Relaxed point defects in ZnNi2S4 (Fd-3m)

Each is one defect in a periodic cell, named by the atoms that it adds and removes. Nearby atoms may have rearranged, and its site needn't be the most stable one. Unless it was free, the lattice is the bulk crystal's, which may come from another functional.

One Zn vacancy (Ni16S32Zn7, net moment 14 μB), relaxed in r2SCAN:
55
Lattice="0 0 9.7285 0 -9.7285 0 9.7285 0 0" pbc="T T T"
S 7.177 -9.6 0.128
S 4.984 -7.425 0.128
S 2.304 -4.745 0.128
S 0.128 -2.551 0.128
Zn 6.08 -3.648 1.216
S 4.984 -9.6 2.304
S 7.177 -7.425 2.304
S 0.128 -4.745 2.304
S 2.304 -2.551 2.304
Ni 4.853 -7.281 2.447
Ni 2.447 -4.875 2.447
Ni 9.714 -2.421 2.447
Ni 7.307 -0.015 2.447
S 2.565 -7.163 2.565
S 4.745 -4.984 2.556
S 7.416 -2.313 2.556
S 9.596 -0.133 2.565
Zn 8.525 -6.093 3.635
Zn 3.635 -1.203 3.635
S 4.745 -7.173 4.745
S 2.556 -4.984 4.745
S 9.605 -2.313 4.745
S 7.416 -0.124 4.745
Ni 2.447 -7.281 4.853
Ni 4.868 -4.861 4.868
Ni 7.293 -2.436 4.868
Ni 9.714 -0.015 4.853
S 2.304 -9.6 4.984
S 0.128 -7.425 4.984
S 7.183 -4.751 4.977
S 4.977 -2.545 4.977
Zn 6.08 -8.512 6.08
Zn 1.216 -3.648 6.08
S 0.128 -9.6 7.177
S 2.304 -7.425 7.177
S 4.977 -4.751 7.183
S 7.183 -2.545 7.183
Ni 9.714 -7.281 7.307
Ni 7.293 -4.861 7.293
Ni 4.868 -2.436 7.293
Ni 2.447 -0.015 7.307
S 7.416 -7.173 7.416
S 9.605 -4.984 7.416
S 2.556 -2.313 7.416
S 4.745 -0.124 7.416
Zn 3.635 -6.093 8.525
Zn 8.525 -1.203 8.525
S 9.596 -7.163 9.596
S 7.416 -4.984 9.605
S 4.745 -2.313 9.605
S 2.565 -0.133 9.596
Ni 7.307 -7.281 9.714
Ni 9.714 -4.875 9.714
Ni 2.447 -2.421 9.714
Ni 4.853 -0.015 9.714
